Relaxed crystal structures

CsSb2Se4 (P-1), relaxed in r2SCAN:
{"group": "P-1", "cell": {"a": 6.804, "b": 7.048, "c": 10.066, "alpha": 80.28, "beta": 87.92, "gamma": 75.86}, "sites": [["Cs", "2i", 0.1807, 0.168, 0.0687], ["Sb", "2i", 0.1538, 0.1866, 0.5461], ["Sb", "2i", 0.4117, 0.6, 0.6726], ["Se", "2i", 0.0823, 0.4784, 0.7159], ["Se", "2i", 0.2096, 0.8452, 0.403], ["Se", "2i", 0.3124, 0.9323, 0.7648], ["Se", "2i", 0.4058, 0.5822, 0.085]]}

PbBi2Se4 (R-3m), relaxed in r2SCAN:
{"group": "R-3m", "cell": {"a": 4.215, "c": 40.974}, "sites": [["Pb", "3a", 0, 0, 0], ["Bi", "6c", 0, 0, 0.4257], ["Se", "6c", 0, 0, 0.1292], ["Se", "6c", 0, 0, 0.2881]]}

PbSc2Se4 (R-3m), relaxed in r2SCAN:
{"group": "R-3m", "cell": {"a": 3.995, "c": 40.097}, "sites": [["Pb", "3a", 0, 0, 0], ["Sc", "6c", 0, 0, 0.4258], ["Se", "6c", 0, 0, 0.1239], ["Se", "6c", 0, 0, 0.2841]]}

Ga2HfSe4 (P3m1), relaxed in r2SCAN:
{"group": "P3m1", "cell": {"a": 3.773, "c": 14.964}, "sites": [["Hf", "1a", 0, 0, 0], ["Se", "1b", "1/3", "2/3", 0.1038], ["Se", "1c", "2/3", "1/3", 0.8962], ["Se", "1a", 0, 0, 0.3413], ["Se", "1a", 0, 0, 0.6584], ["Ga", "1b", "1/3", "2/3", 0.4184], ["Ga", "1b", "1/3", "2/3", 0.5814]]}

Al2HfSe4 (P3m1), relaxed in r2SCAN:
{"group": "P3m1", "cell": {"a": 3.766, "c": 15.128}, "sites": [["Hf", "1a", 0, 0, 0], ["Se", "1b", "1/3", "2/3", 0.1028], ["Se", "1c", "2/3", "1/3", 0.8971], ["Se", "1a", 0, 0, 0.3395], ["Se", "1a", 0, 0, 0.6603], ["Al", "1b", "1/3", "2/3", 0.4146], ["Al", "1b", "1/3", "2/3", 0.5852]]}

In2HfSe4 (P3m1), relaxed in r2SCAN:
{"group": "P3m1", "cell": {"a": 3.909, "c": 15.421}, "sites": [["Hf", "1a", 0, 0, 0], ["Se", "1b", "1/3", "2/3", 0.0968], ["Se", "1c", "2/3", "1/3", 0.9032], ["Se", "1a", 0, 0, 0.3226], ["Se", "1a", 0, 0, 0.6766], ["In", "1b", "1/3", "2/3", 0.4091], ["In", "1b", "1/3", "2/3", 0.5901]]}

Ga2HfSe4 (P-3m1), relaxed in r2SCAN:
{"group": "P-3m1", "cell": {"a": 3.773, "c": 29.597}, "sites": [["Hf", "2c", 0, 0, 0.1092], ["Se", "2d", "2/3", "1/3", 0.0567], ["Se", "2d", "1/3", "2/3", 0.1616], ["Se", "2d", "2/3", "1/3", 0.2789], ["Se", "2d", "2/3", "1/3", 0.4392], ["Ga", "2d", "1/3", "2/3", 0.3178], ["Ga", "2d", "1/3", "2/3", 0.4002]]}
